Relaxed point defects in ZnCdS2 (Pna21)

Each is one defect in a periodic cell, named by the atoms that it adds and removes. Nearby atoms may have rearranged, and its site needn't be the most stable one. Unless it was free, the lattice is the bulk crystal's, which may come from another functional.

Cd in place of one S atom (Cd17S31Zn16, charge -1, atomic moments summing to 0.5 μB), loosely relaxed in r2SCAN+rVV10:
64
Lattice="-6.8315 -7.9525 6.4782 6.8315 -7.9525 6.4782 -6.8315 7.9525 6.4782" pbc="T T T"
S 0.694 -2.837 2.557
Zn -0.507 -0.937 3.223
S -0.445 -0.809 5.572
S -3.862 -3.077 5.67
S 2.745 -6.851 5.768
S -4.087 1.116 5.812
S -0.64 -5.043 5.883
Zn -6.184 -6.976 6.387
Zn -2.937 -5.09 6.43
Zn 0.534 -6.94 6.496
Zn 3.948 -4.982 6.482
Cd 0.635 -2.919 6.492
Cd -2.8 -0.971 6.518
Zn -6.317 0.984 6.475
Zn -3.024 3.064 6.498
Cd -6.27 4.951 6.507
Cd -6.22 -3.036 6.562
S -6.282 -7.103 8.705
S -2.606 -9.255 8.753
S 0.47 -7.07 8.814
S -3.024 -5.02 8.763
S 3.894 -4.872 8.797
S -6.374 0.864 8.792
S -2.982 3.023 8.815
S 0.742 -10.879 8.99
S 0.643 -2.899 9.026
S -2.777 -1.201 9.046
S 4.081 -8.986 9.059
S -6.159 -2.903 9.081
S -9.588 3.283 9.107
Zn -0.48 -9.012 9.644
Zn -3.906 -10.942 9.679
Cd -7.376 -5.06 9.658
Cd -0.691 -4.976 9.679
Zn -3.927 -3.119 9.703
Zn -7.412 -1.019 9.693
Cd -4.016 0.899 9.716
Cd -3.893 -7.325 9.808
Cd 2.802 -6.917 9.759
Zn -0.575 -1.071 9.786
Zn 2.892 -10.818 9.859
Cd -7.229 2.985 9.867
S -10.929 1.141 11.913
S -3.861 -11.064 12.003
S -0.299 -8.899 11.965
S -10.799 -3.043 11.992
S -7.26 -0.868 12.01
S -3.845 -3.133 12.07
S -0.507 -0.908 12.084
S -7.689 -4.941 12.197
S -0.66 -13.044 12.297
Cd -4.254 -6.601 12.308
S -0.695 -5.099 12.254
Cd -2.735 -8.839 12.623
Cd -9.703 -0.866 12.73
Cd -6.235 -3 12.936
Cd -2.851 -0.966 13.003
Zn -6.705 -6.772 13.132
Zn -2.701 -4.7 13.334
Cd -3.983 -6.897 15.134
S -2.722 -9.132 15.334
S -6.547 -7.075 15.4
Zn -3.94 -10.912 16.147
Cd -7.462 -4.899 16.268

Cd in place of one S atom (Cd17S31Zn16, charge -3, atomic moments summing to 0.5 μB), loosely relaxed in r2SCAN+rVV10:
64
Lattice="-6.8315 -7.9525 6.4782 6.8315 -7.9525 6.4782 -6.8315 7.9525 6.4782" pbc="T T T"
S 0.68 -2.838 2.602
Zn -0.525 -0.927 3.208
S -0.537 -0.914 5.54
S -3.923 -3.077 5.584
S 2.698 -6.709 5.739
S -0.63 -5.054 5.849
S -4.175 1.091 5.826
Zn -6.149 -6.937 6.359
Zn -2.927 -5.041 6.369
Zn 0.486 -7.008 6.47
Zn 3.943 -4.903 6.481
Cd -6.267 -2.983 6.532
Cd 0.668 -2.936 6.477
Cd -2.863 -0.983 6.469
Zn -6.394 0.921 6.481
Zn -3.137 3.06 6.521
Cd -6.282 5.041 6.566
S -6.336 -7.081 8.67
S -2.96 -4.895 8.684
S -2.71 -9.097 8.796
S 0.456 -7.075 8.812
S 3.845 -4.884 8.799
S -6.417 0.816 8.815
S -3.015 3.094 8.836
S 0.711 -10.889 8.896
S -6.127 -2.928 9.047
S 0.645 -2.875 9.019
S -2.788 -1.117 8.982
S 4.058 -8.993 9.053
S -9.438 -1.295 9.151
Zn -0.547 -9.028 9.593
Zn -3.902 -10.847 9.709
Cd -7.407 -5.035 9.679
Cd -0.669 -4.971 9.685
Zn -3.903 -3.045 9.689
Cd -4.048 0.955 9.699
Zn 2.862 -10.895 9.76
Cd -3.955 -7.072 9.842
Cd 2.78 -6.936 9.778
Zn -0.596 -1.043 9.776
Cd -7.315 2.967 9.819
Zn -7.296 -1.086 9.93
S -0.463 -8.907 11.948
S -10.88 1.135 11.915
S -3.815 -10.965 12.033
S -3.702 -2.807 11.976
S -7.885 -5.039 12.147
S -10.826 -2.983 12.081
S -0.492 -0.847 12.072
S -0.531 -5.044 12.23
S -7.085 -1.061 12.191
S -0.667 -13.024 12.282
Cd -4.259 -6.563 12.365
Cd -9.528 -0.854 12.707
Cd -2.843 -8.729 12.978
Zn -6.719 -6.862 13.019
Zn -2.667 -4.638 13.017
Cd -2.833 -0.737 13.022
Cd -5.58 -4.217 13.132
Cd -3.948 -7.043 15.137
S -6.572 -7.08 15.361
S -2.768 -4.691 15.367
Zn -3.967 -10.957 16.249
Cd -7.458 -4.903 16.241

Zn in place of one S atom (Cd16S31Zn17, charge +4), relaxed in r2SCAN+rVV10:
64
Lattice="-6.8315 -7.9525 6.4782 6.8315 -7.9525 6.4782 -6.8315 7.9525 6.4782" pbc="T T T"
S -2.262 -0.412 2.254
S 0.695 -2.88 2.457
Zn -0.555 -1.322 3.42
S -3.863 -3.101 5.61
S -0.495 -0.892 5.605
S -3.941 -6.858 5.713
S 2.782 -6.851 5.8
S -0.622 -5.114 5.799
S -4.113 1.089 5.823
Zn 3.62 -4.784 6.328
Cd -6.192 4.857 6.408
Zn 0.541 -6.989 6.518
Zn -2.818 -4.972 6.489
Cd -6.216 -3.005 6.531
Cd 0.552 -3.01 6.5
Cd -2.854 -0.954 6.517
Zn -6.333 0.97 6.489
Zn -2.924 2.926 6.546
Zn 5.117 -6.535 7.549
S 3.836 -4.831 8.734
S 0.454 -7.122 8.821
S -2.971 -4.87 8.79
S -6.372 0.893 8.799
S -3.024 3.064 8.851
S -2.726 -9.091 8.954
S 0.669 -2.92 8.999
S -6.124 -2.844 9.025
S -2.759 -1.127 9.028
S 0.593 -10.893 9.087
S -9.516 -1.137 9.053
Zn -0.539 -1.067 9.638
Zn -3.945 -10.907 9.682
Cd -0.589 -4.985 9.705
Zn -3.917 -2.997 9.747
Cd -4.045 0.929 9.717
Zn -0.54 -8.979 9.769
Cd 2.704 -6.907 9.836
Zn -7.302 -0.955 9.758
Cd -7.343 2.976 9.773
Zn 2.621 -11.368 9.901
Cd -3.526 -6.977 9.913
Cd -7.719 -4.396 10.034
S -3.956 -10.846 11.981
S -10.659 -3.138 12.029
S -0.441 -0.984 11.972
S -0.445 -8.894 12.062
S -3.935 -3.179 12.052
S -7.225 -0.921 12.062
Zn 0.695 -14.985 12.212
S -0.679 -5.132 12.229
S -4.075 -6.856 12.313
S -0.694 -13.161 12.421
S -7.523 -5.123 12.358
Cd -2.845 -1.127 12.77
Cd -9.588 -1.036 12.905
Cd -2.747 -8.898 13.039
Zn -6.279 -6.98 12.976
Zn -2.852 -4.986 12.973
Cd -6.245 -3.017 13.037
S -6.31 -7.106 15.317
S -2.851 -4.797 15.282
Cd -3.88 -6.964 16.097
Cd -7.52 -5.056 16.109
Zn -4.015 -10.815 16.232

Zn in place of one S atom (Cd16S31Zn17, charge -2), relaxed in r2SCAN+rVV10:
64
Lattice="-6.8315 -7.9525 6.4782 6.8315 -7.9525 6.4782 -6.8315 7.9525 6.4782" pbc="T T T"
S 0.701 -2.834 2.625
Zn -0.551 -0.948 3.26
S -3.902 -3.134 5.639
S -0.54 -0.84 5.59
S -4.097 -6.85 5.661
S 2.779 -6.858 5.794
S -4.012 1.089 5.795
S -0.601 -5.037 5.889
Zn -6.215 0.987 6.44
Zn -6.301 -6.969 6.463
Zn 0.56 -6.957 6.49
Zn -2.876 -5.037 6.51
Zn 3.918 -4.894 6.451
Cd 0.714 -2.875 6.45
Zn -3.091 3.1 6.51
Cd -6.261 -3.048 6.565
Cd -2.843 -1.044 6.554
Cd -6.222 5.062 6.583
S -2.626 -9.233 8.82
S -6.329 -7.094 8.762
S 0.466 -7.073 8.809
S -3.034 -5.04 8.816
S 3.856 -4.852 8.783
S -6.381 0.867 8.776
S -3.045 3.052 8.84
S 0.723 -10.889 8.972
S 4.055 -9.04 9.018
S 0.619 -2.893 8.999
S -6.182 -2.912 9.082
S -2.81 -1.207 9.083
Zn -0.483 -9.017 9.656
Cd 2.811 -6.944 9.733
Cd -7.432 -5.05 9.718
Cd -0.69 -4.974 9.704
Zn -7.442 -1.017 9.677
Cd -4.042 0.907 9.74
Zn -3.893 -10.912 9.816
Zn 2.895 -10.895 9.804
Zn -3.946 -3.141 9.778
Zn -0.584 -1.055 9.772
Cd -7.296 2.987 9.851
Cd -3.951 -7.34 10.019
S -0.274 -8.89 11.971
S -10.8 -2.98 11.971
S -7.196 -0.908 12.003
S -3.739 -10.847 12.113
S -3.777 -3.363 12.091
S -0.551 -0.892 12.081
S -7.789 -4.92 12.227
S -0.683 -13.043 12.251
Zn -4.436 -6.353 12.319
S -0.46 -5.02 12.255
Cd -2.636 -8.15 12.613
Cd -9.59 -0.935 12.822
Cd -6.159 -3.108 12.896
Cd -2.925 -1.123 12.943
Zn -6.576 -6.753 12.986
Zn -2.491 -5.423 13.311
S -2.767 -9.055 15.311
S -6.524 -7.095 15.34
S -2.82 -4.798 15.519
Cd -4.059 -6.975 16.006
Zn -3.962 -10.872 16.117
Cd -7.488 -4.935 16.198

Zn in place of one S atom (Cd16S31Zn17, charge -4), loosely relaxed in r2SCAN+rVV10:
64
Lattice="-6.8315 -7.9525 6.4782 6.8315 -7.9525 6.4782 -6.8315 7.9525 6.4782" pbc="T T T"
S 0.689 -2.841 2.603
Zn -0.543 -0.94 3.197
S -0.642 -1.034 5.515
S -3.97 -3.092 5.587
S 2.689 -6.694 5.743
S -4.166 1.109 5.833
S -0.637 -5.057 5.869
Zn -6.145 -6.932 6.412
Zn -2.94 -5.032 6.407
Zn 0.477 -7.012 6.468
Zn 3.939 -4.893 6.495
Cd -6.31 -2.972 6.545
Cd 0.681 -2.941 6.485
Cd -2.924 -0.992 6.491
Zn -6.395 0.943 6.466
Zn -3.075 3.075 6.509
Cd -6.233 5.066 6.569
S -6.316 -7.077 8.722
S -2.985 -4.891 8.72
S 0.457 -7.081 8.811
S 3.849 -4.871 8.813
S -6.41 0.84 8.806
S -3.014 3.117 8.834
S -2.717 -9.047 8.851
S 4.039 -8.979 9.04
S 0.652 -2.868 9.031
S -2.8 -1.105 8.996
S -6.148 -2.917 9.054
S -9.455 -1.236 9.08
Zn -0.524 -9.051 9.598
Zn -3.899 -10.833 9.715
Cd -7.408 -5.031 9.726
Cd -0.676 -4.968 9.684
Zn -3.921 -3.023 9.722
Cd -4.048 0.976 9.698
Zn 2.875 -10.913 9.752
Cd 2.778 -6.926 9.787
Zn -0.596 -1.027 9.793
Cd -7.353 2.978 9.832
Zn -7.331 -1.056 9.901
Cd -3.957 -7.045 10.044
S -0.475 -8.891 11.949
S -10.89 1.149 11.946
S -3.808 -10.956 12.037
S -3.681 -2.817 11.985
S -10.768 -2.958 12.071
S -0.484 -0.835 12.094
S -7.826 -5.147 12.185
S -0.452 -5.001 12.214
S -7.106 -1.051 12.169
S -0.677 -13.031 12.29
Zn -4.279 -6.53 12.424
Cd -2.932 -8.597 12.847
Zn -2.693 -4.882 12.845
Cd -9.531 -0.815 12.761
Zn -6.493 -7.061 12.884
Cd -2.85 -0.748 13.005
Cd -5.507 -4.316 13.106
Cd -3.993 -6.989 15.027
S -6.599 -7.091 15.346
S -2.76 -4.678 15.332
S -6.115 -2.961 15.349
Zn -3.94 -10.908 16.233
Cd -7.449 -4.928 16.236

Zn in place of one S atom (Cd16S31Zn17, charge +3, atomic moments summing to 0.5 μB), relaxed in r2SCAN+rVV10:
64
Lattice="-6.8315 -7.9525 6.4782 6.8315 -7.9525 6.4782 -6.8315 7.9525 6.4782" pbc="T T T"
Zn -1.219 1.354 1.628
S -2.395 -0.548 2.279
S 0.689 -2.876 2.483
Zn -0.628 -1.349 3.434
S -3.879 -3.066 5.574
S -0.459 -0.908 5.618
S 2.691 -6.856 5.736
S -3.994 -6.847 5.755
S -0.665 -5.09 5.781
S -4.109 1.096 5.805
Zn -6.199 -7.005 5.952
Zn 3.777 -4.962 6.414
Cd -6.218 4.873 6.428
Zn 0.488 -6.981 6.477
Zn -2.858 -4.943 6.472
Cd -6.246 -3.012 6.488
Cd 0.612 -3.039 6.497
Cd -2.831 -0.945 6.509
Zn -6.337 0.974 6.471
Zn -2.91 2.951 6.504
S 0.417 -7.092 8.793
S 3.905 -4.859 8.776
S -2.991 -4.84 8.781
S -6.388 0.892 8.779
S -3.001 3.086 8.814
S 0.591 -10.847 9.031
S -2.77 -9.077 8.978
S 0.694 -2.914 9.005
S -6.122 -2.8 8.99
S -2.732 -1.107 9.022
Zn -0.505 -1.045 9.648
Zn -3.95 -10.928 9.728
Zn -0.564 -8.954 9.746
Cd -0.609 -4.956 9.698
Zn -3.932 -2.951 9.736
Zn -7.35 -0.961 9.73
Cd -4.047 0.961 9.678
Cd -7.373 2.974 9.748
Zn 2.627 -11.294 9.848
Cd 2.682 -6.894 9.8
Cd -3.632 -6.946 9.864
Cd -7.381 -4.707 9.899
S -3.885 -10.997 12.025
S -0.467 -8.878 12.043
S -10.694 -3.129 12.027
S -3.912 -3.138 12.042
S -0.447 -0.965 11.989
S -7.289 -0.917 12.038
S -0.69 -5.12 12.223
S -4.086 -6.864 12.29
S -7.509 -5.108 12.323
S -0.721 -13.118 12.352
Cd -2.87 -1.014 12.74
Cd -9.631 -1.037 12.925
Cd -2.79 -8.943 12.996
Zn -6.289 -6.956 12.984
Zn -2.876 -4.982 12.952
Cd -6.243 -2.997 12.976
S -6.333 -7.071 15.309
S -2.893 -4.814 15.27
S -2.72 -9.068 15.503
Cd -3.936 -6.97 16.139
Zn -3.955 -10.866 16.215
Cd -7.509 -5.009 16.162

Zn in place of one S atom (Cd16S31Zn17, charge -1, atomic moments summing to 0.5 μB), relaxed in r2SCAN+rVV10:
64
Lattice="-6.8315 -7.9525 6.4782 6.8315 -7.9525 6.4782 -6.8315 7.9525 6.4782" pbc="T T T"
S 0.691 -2.853 2.616
Zn -0.596 -1.01 3.242
S -3.918 -3.122 5.584
S -0.551 -0.918 5.569
S -4.105 -6.861 5.77
S 2.804 -6.857 5.808
S -0.591 -5.063 5.822
S -3.99 1.072 5.784
Zn -6.371 -6.96 6.409
Zn -2.85 -4.992 6.435
Zn -6.187 0.965 6.439
Zn 0.587 -6.951 6.505
Zn 3.912 -4.858 6.458
Cd -6.266 -3.03 6.535
Cd 0.717 -2.937 6.451
Zn -3.023 3.05 6.528
Cd -2.853 -1.062 6.564
Cd -6.178 5.067 6.571
S -6.504 -7.101 8.701
S -2.938 -4.897 8.738
S 0.471 -7.077 8.822
S 3.848 -4.859 8.79
S -6.371 0.86 8.778
S -3.037 3.106 8.855
S 0.656 -10.854 8.987
S -2.723 -9.069 8.952
S 4.027 -9.086 8.978
S 0.647 -2.888 8.996
S -6.167 -2.918 9.067
S -2.814 -1.168 9.097
Zn -0.533 -8.973 9.71
Cd -4.114 -7.025 9.67
Cd 2.829 -6.975 9.72
Cd -7.457 -5.01 9.74
Cd -0.628 -4.971 9.72
Zn -7.366 -1.022 9.733
Zn -0.567 -1.046 9.713
Zn -3.91 -10.863 9.844
Zn 2.848 -10.919 9.751
Zn -3.95 -3.107 9.794
Cd -4.037 0.96 9.753
Cd -7.353 2.977 9.781
S -0.373 -8.866 12.023
S -10.732 -3.013 12.015
S -0.538 -0.919 12.028
S -3.73 -10.769 12.146
Zn -4.376 -6.413 12.088
S -3.789 -3.466 12.104
S -7.189 -0.91 12.054
S -0.703 -13.018 12.219
S -7.689 -5.001 12.266
S -0.419 -5.029 12.258
Zn -6.522 -6.903 12.93
Cd -6.16 -3.088 12.927
Cd -2.906 -1.161 12.908
Cd -9.571 -0.959 12.912
Cd -2.643 -8.185 13.023
Zn -2.454 -5.458 13.24
S -6.442 -7.094 15.287
S -2.9 -4.854 15.433
S -2.74 -9.066 15.495
Zn -3.966 -10.916 16.164
Cd -4.053 -6.998 16.178
Cd -7.478 -4.962 16.165

Zn in place of one S atom (Cd16S31Zn17, charge -3, atomic moments summing to 0.6 μB), relaxed in r2SCAN+rVV10:
64
Lattice="-6.8315 -7.9525 6.4782 6.8315 -7.9525 6.4782 -6.8315 7.9525 6.4782" pbc="T T T"
S 0.681 -2.846 2.583
Zn -0.525 -0.936 3.195
S -0.522 -0.925 5.531
S -3.926 -3.07 5.601
S 2.7 -6.717 5.739
S -4.16 1.099 5.826
S -0.639 -5.052 5.863
Zn -6.141 -6.941 6.388
Zn -2.941 -5.045 6.402
Zn 0.48 -7.014 6.46
Zn 3.94 -4.894 6.474
Cd -6.283 -2.977 6.533
Cd 0.676 -2.947 6.485
Cd -2.847 -0.976 6.475
Zn -6.385 0.922 6.47
Zn -3.104 3.066 6.52
Cd -6.285 5.026 6.541
S -6.314 -7.08 8.701
S -2.992 -4.935 8.725
S 0.461 -7.081 8.804
S 3.84 -4.873 8.795
S -6.41 0.83 8.807
S -2.999 3.1 8.838
S -2.738 -9.042 8.853
S 4.056 -8.992 9.05
S -6.133 -2.914 9.046
S 0.646 -2.883 9.029
S -2.788 -1.12 8.992
S -9.443 -1.269 9.071
Zn -0.544 -9.036 9.58
Zn -3.902 -10.845 9.704
Cd -7.414 -5.023 9.661
Cd -0.677 -4.979 9.674
Zn -3.91 -3.051 9.69
Cd -4.045 0.961 9.696
Zn 2.86 -10.89 9.772
Cd 2.782 -6.93 9.774
Zn -0.586 -1.038 9.769
Cd -7.314 2.97 9.831
Zn -7.323 -1.065 9.909
Cd -4.002 -7.051 10.037
S -0.468 -8.901 11.937
S -10.884 1.138 11.926
S -3.811 -10.944 12.031
S -3.687 -2.866 11.982
S -7.851 -5.051 12.139
S -10.809 -2.981 12.075
S -0.495 -0.842 12.072
S -0.554 -5.061 12.223
S -7.117 -1.055 12.174
S -0.666 -13.032 12.284
Zn -4.282 -6.529 12.455
Cd -2.886 -8.613 12.847
Cd -9.548 -0.839 12.763
Zn -6.628 -6.88 12.953
Zn -2.699 -4.755 13.027
Cd -2.85 -0.771 13.011
Cd -5.554 -4.264 13.117
Cd -3.939 -7.025 15.083
S -6.554 -7.091 15.325
S -2.769 -4.689 15.385
S -6.116 -2.953 15.357
Zn -3.948 -10.921 16.237
Cd -7.438 -4.927 16.241

One Zn vacancy (Cd40S80Zn39, charge -2), relaxed in r2SCAN+rVV10:
159
Lattice="0 15.905 0 6.8315 7.9525 -12.9564 -13.6629 7.9525 -6.4782" pbc="T T T"
S -6.401 16.749 -17.236
S -2.954 18.982 -17.121
S -6.378 24.737 -17.107
S -2.957 26.949 -17.108
S -2.754 14.808 -16.91
S -6.18 20.966 -16.905
S -2.749 22.749 -16.9
S -6.183 28.943 -16.909
Cd -4.14 16.876 -16.277
Cd -7.385 18.787 -16.27
Zn -3.97 12.954 -16.229
Zn -0.553 14.906 -16.212
Zn -7.331 14.978 -16.204
Cd -0.624 18.893 -16.207
Zn -3.963 20.86 -16.228
Zn -7.356 22.828 -16.204
Zn -0.527 22.857 -16.203
Cd -4.018 24.834 -16.21
Cd -7.422 26.872 -16.214
Cd -0.599 26.855 -16.202
S -3.878 12.814 -13.887
S 2.935 12.833 -13.884
S -7.301 15.012 -13.855
S -0.464 15.023 -13.88
S -3.877 20.767 -13.887
S 2.98 20.8 -13.863
S -7.299 22.969 -13.874
S -0.46 22.974 -13.875
S -0.665 10.821 -13.663
S -4.085 17.015 -13.691
S 2.763 17.011 -13.66
S -7.502 18.774 -13.684
S -0.655 18.785 -13.663
S -4.085 24.961 -13.665
S -7.505 26.724 -13.668
S 2.764 24.969 -13.646
Zn -2.885 10.931 -12.97
Zn 4.028 10.956 -13.007
Cd -6.237 12.907 -12.97
Cd 0.596 12.912 -12.96
Cd -9.657 14.924 -12.961
Cd -2.831 14.939 -12.99
Cd 4.043 14.915 -12.973
Zn -6.301 16.91 -12.976
Zn 0.539 16.909 -12.969
Zn -9.708 18.881 -12.967
Zn -2.887 18.87 -12.985
Zn 3.967 18.897 -12.976
Cd -6.242 20.845 -12.983
Cd 0.628 20.871 -12.967
Cd -2.817 22.871 -12.969
Cd 4.175 22.922 -12.989
Zn -6.308 24.857 -12.961
Zn 0.561 24.859 -12.968
Cd -9.656 22.883 -12.941
Zn -9.725 26.832 -12.944
S 3.879 11.06 -10.651
S -2.959 18.994 -10.651
S 0.463 8.838 -10.639
S -9.805 11.023 -10.631
S -2.951 11.042 -10.641
S -6.377 16.792 -10.639
S 0.459 16.792 -10.646
S -9.795 18.997 -10.636
S 3.873 18.994 -10.644
S -6.373 24.746 -10.635
S 4.084 6.836 -10.428
S -6.171 13.026 -10.426
S 0.662 13.037 -10.422
S -9.593 14.798 -10.421
S -2.755 14.798 -10.443
S 4.08 14.805 -10.43
S -6.169 20.986 -10.437
S 0.66 20.982 -10.427
S -9.598 22.775 -10.419
S -2.748 22.751 -10.427
Cd 2.855 8.938 -9.762
Cd -4.018 8.933 -9.723
Cd -7.461 10.945 -9.713
Cd -0.59 10.945 -9.722
Zn -10.789 12.914 -9.703
Zn -3.949 12.931 -9.726
Zn 2.898 12.922 -9.729
Zn -7.369 14.901 -9.724
Zn -0.535 14.905 -9.727
Cd -10.85 16.888 -9.712
Cd -4.02 16.885 -9.73
Cd 2.82 16.888 -9.722
Cd -7.44 18.904 -9.724
Cd -0.605 18.9 -9.724
Zn -10.777 20.898 -9.697
Zn -3.951 20.879 -9.727
Zn 2.893 20.892 -9.729
Zn -7.382 22.855 -9.723
Zn -0.522 22.859 -9.721
Cd -10.901 24.846 -9.581
S 2.947 4.858 -7.401
S -0.455 7.058 -7.395
S -10.712 12.805 -7.389
S -3.865 12.821 -7.402
S 2.957 12.82 -7.403
S -7.293 15.021 -7.395
S -0.458 15.022 -7.41
S -10.699 20.78 -7.382
S -3.877 20.761 -7.401
S -7.294 22.966 -7.401
S -4.067 9.054 -7.186
S 2.75 9.061 -7.203
S -7.469 10.834 -7.182
S -0.663 10.824 -7.186
S -10.907 17.009 -7.175
S -4.083 17.009 -7.196
S 2.749 17.012 -7.195
S -7.496 18.777 -7.185
S -0.672 18.772 -7.197
S -10.995 9.082 -7.123
Cd 0.597 4.94 -6.459
Cd -2.812 6.962 -6.477
Cd -9.709 7.072 -6.511
Zn -6.3 8.947 -6.492
Zn 0.539 8.953 -6.479
Zn -9.731 10.849 -6.52
Zn -2.881 10.931 -6.473
Cd -13.116 12.784 -6.508
Cd -6.226 12.916 -6.476
Cd 0.604 12.918 -6.475
Cd -9.668 14.898 -6.486
Cd -2.806 14.931 -6.471
Zn -13.135 16.904 -6.479
Zn -6.301 16.907 -6.476
Zn 0.533 16.908 -6.46
Zn -9.727 18.897 -6.48
Zn -2.885 18.875 -6.467
Cd -6.242 20.869 -6.482
Cd -13.105 20.983 -6.521
S -6.36 8.837 -4.161
S 0.456 8.837 -4.156
S -6.356 16.793 -4.153
S 0.451 16.78 -4.173
S -2.939 18.992 -4.157
S -2.947 11.047 -4.149
S 0.67 13.027 -3.956
S -2.753 14.8 -3.954
S -6.166 5.082 -3.947
S 0.653 5.054 -3.939
S -2.742 6.848 -3.944
S -6.164 13.029 -3.94
Zn -3.939 4.968 -3.247
Zn -0.515 6.932 -3.227
Cd -4.008 8.933 -3.236
Cd -0.585 10.958 -3.217
Zn -3.94 12.943 -3.227
Zn -0.534 14.892 -3.161
Cd -3.991 16.89 -3.207
Cd -0.595 2.948 -3.109
S -0.43 7.048 -0.908
S -0.37 15.13 -0.923
S -0.643 2.768 -0.654
S -0.641 10.838 -0.69

One Cd vacancy (Cd39S80Zn40, charge -2), relaxed in r2SCAN+rVV10:
159
Lattice="0 15.905 0 6.8315 7.9525 -12.9564 -13.6629 7.9525 -6.4782" pbc="T T T"
S -6.152 16.76 -17.076
S -3.101 18.845 -17.072
S -6.379 24.742 -17.109
S -2.968 26.953 -17.111
S -6.173 20.982 -16.883
S -2.759 22.746 -16.893
S -6.158 28.935 -16.892
S -2.825 14.937 -16.805
Zn -3.893 13.024 -16.234
Zn -0.636 14.887 -16.231
Zn -7.282 14.995 -16.24
Cd -7.295 18.768 -16.227
Cd -0.788 18.842 -16.234
Zn -3.908 20.789 -16.248
Zn -7.356 22.84 -16.197
Zn -0.535 22.833 -16.209
Cd -4.013 24.837 -16.196
Cd -7.414 26.871 -16.197
Cd -0.61 26.859 -16.211
S -3.855 12.817 -13.883
S 2.962 12.807 -13.873
S -7.286 15.039 -13.885
S -0.46 15.01 -13.882
S -4.096 17.048 -13.852
S -3.856 20.772 -13.89
S 2.959 20.776 -13.879
S -7.285 22.971 -13.871
S -0.451 22.971 -13.877
S -0.657 10.819 -13.666
S 2.76 17.012 -13.66
S -7.497 18.768 -13.668
S -0.676 18.773 -13.671
S -4.079 24.963 -13.654
S 2.766 24.958 -13.658
S -7.492 26.737 -13.659
Cd -2.886 15.042 -13.081
Zn -2.884 10.943 -12.966
Cd -6.209 12.939 -12.997
Cd 0.59 12.923 -12.968
Cd -9.615 14.935 -12.968
Cd 4.018 14.92 -12.962
Zn -6.19 16.919 -13.007
Zn 0.515 16.905 -12.991
Zn -2.941 18.8 -13.01
Zn -9.694 18.882 -12.968
Zn 3.952 18.887 -12.96
Cd -6.21 20.834 -12.997
Cd 0.587 20.838 -12.979
Cd -9.64 22.877 -12.968
Cd -2.819 22.862 -12.971
Zn -6.302 24.863 -12.955
Zn 0.543 24.857 -12.963
Zn -9.711 26.837 -12.966
Zn 3.968 10.925 -12.94
Cd 4.043 22.874 -12.943
S -6.374 16.789 -10.653
S -2.959 19 -10.653
S 0.482 8.843 -10.633
S -9.794 11.042 -10.648
S -2.953 11.044 -10.632
S 3.941 11.042 -10.619
S 0.455 16.785 -10.649
S -9.79 19.007 -10.636
S 3.88 18.996 -10.633
S -6.379 24.745 -10.63
S -2.759 14.795 -10.484
S 4.108 6.852 -10.414
S -6.175 13.026 -10.441
S 0.677 13.031 -10.425
S -9.582 14.806 -10.426
S 4.078 14.803 -10.423
S -6.165 20.99 -10.44
S 0.674 20.986 -10.431
S -9.582 22.757 -10.438
S -2.744 22.759 -10.422
Cd -4.011 16.878 -9.766
Cd -4.02 8.935 -9.722
Cd 2.857 8.944 -9.728
Cd -7.445 10.95 -9.701
Cd -0.594 10.951 -9.727
Zn -10.772 12.932 -9.714
Zn -3.952 12.948 -9.738
Zn 2.907 12.911 -9.731
Zn -7.352 14.907 -9.725
Zn -0.559 14.896 -9.749
Cd -10.838 16.893 -9.716
Cd 2.809 16.888 -9.731
Cd -7.421 18.897 -9.734
Cd -0.61 18.9 -9.747
Zn -10.77 20.898 -9.696
Zn -3.944 20.877 -9.729
Zn 2.9 20.898 -9.725
Zn -7.366 22.849 -9.707
Zn -0.519 22.859 -9.728
Cd -10.85 24.837 -9.701
S 2.954 4.871 -7.398
S -0.466 7.069 -7.398
S -10.704 12.816 -7.4
S -3.89 12.818 -7.404
S 2.952 12.817 -7.402
S -7.291 15.012 -7.394
S -0.469 15.018 -7.415
S -10.683 20.806 -7.381
S -3.889 20.772 -7.396
S -7.335 22.972 -7.39
S -10.914 9.069 -7.214
S -4.089 9.058 -7.184
S 2.748 9.061 -7.184
S -7.516 10.824 -7.176
S -0.673 10.825 -7.186
S -10.91 17.011 -7.182
S -4.079 17.01 -7.208
S 2.749 17.012 -7.195
S -7.496 18.78 -7.19
S -0.669 18.781 -7.201
Cd 0.6 4.956 -6.483
Cd -2.827 6.973 -6.477
Zn -6.323 8.947 -6.471
Zn 0.533 8.956 -6.479
Zn -2.898 10.932 -6.48
Cd -6.249 12.893 -6.458
Cd 0.598 12.915 -6.486
Cd -9.653 14.913 -6.467
Cd -2.826 14.926 -6.489
Zn -13.132 16.907 -6.475
Zn -6.299 16.906 -6.487
Zn 0.525 16.906 -6.496
Zn -9.722 18.899 -6.476
Zn -2.89 18.881 -6.489
Cd -13.039 20.885 -6.457
Cd -6.258 20.884 -6.474
Zn -13.107 8.941 -6.375
Zn -9.742 10.928 -6.373
Cd -13.05 12.889 -6.445
Cd -9.682 7.033 -6.314
S -6.384 8.828 -4.157
S 0.461 8.84 -4.153
S -2.957 11.039 -4.154
S -6.368 16.784 -4.16
S 0.456 16.784 -4.178
S -2.945 18.988 -4.162
S 0.67 13.034 -3.951
S -2.757 14.79 -3.953
S -6.163 5.08 -3.941
S 0.665 5.074 -3.949
S -2.747 6.851 -3.94
S -6.205 12.98 -3.926
Zn -3.984 12.923 -3.251
Cd -0.591 2.981 -3.219
Zn -3.949 4.973 -3.246
Zn -0.526 6.945 -3.236
Cd -4.051 8.933 -3.242
Cd -0.601 10.954 -3.233
Zn -0.531 14.902 -3.236
Cd -4.015 16.881 -3.238
S -0.45 7.055 -0.913
S -0.448 15.026 -0.924
S -0.653 2.858 -0.698
S -0.654 10.837 -0.701
